Relaxed crystal structures

BeGa2O4 (P-3m1), relaxed in r2SCAN:
{"group": "P-3m1", "cell": {"a": 5.681, "c": 4.557}, "sites": [["Ga", "3e", 0.5, 0, 0], ["Ga", "1b", 0, 0, 0.5], ["Be", "2d", "1/3", "2/3", 0.5668], ["O", "2d", "1/3", "2/3", 0.2238], ["O", "6i", 0.1804, 0.8196, 0.7344]]}

RaBe3O4 (P-62c), relaxed in r2SCAN:
{"group": "P-62c", "cell": {"a": 4.69, "c": 9.409}, "sites": [["Ra", "2c", "1/3", "2/3", 0.25], ["Be", "2a", 0, 0, 0], ["Be", "4f", "1/3", "2/3", 0.5704], ["O", "2d", "2/3", "1/3", 0.25], ["O", "6g", 0.332, 0, 0]]}

RaBeO2 (Cmce), relaxed in r2SCAN:
{"group": "Cmce", "cell": {"a": 5.502, "b": 11.006, "c": 7.386}, "sites": [["Ra", "8f", 0, 0.3448, 0.0628], ["Be", "8f", 0, 0.0444, 0.1366], ["O", "8f", 0, 0.1047, 0.929], ["O", "8e", 0.25, 0.0799, 0.25]]}

RaBeO2 (Fd-3m), relaxed in r2SCAN:
{"group": "Fd-3m", "origin": 2, "cell": {"a": 7.543}, "sites": [["Be", "8a", 0.125, 0.125, 0.125], ["Ra", "8b", 0.375, 0.375, 0.375], ["O", "16c", 0, 0, 0]]}

RaBe2O3 (P-62m), relaxed in r2SCAN:
{"group": "P-62m", "cell": {"a": 5.081, "c": 3.849}, "sites": [["Ra", "1a", 0, 0, 0], ["Be", "2d", "1/3", "2/3", 0.5], ["O", "3g", 0.4103, 0, 0.5]]}
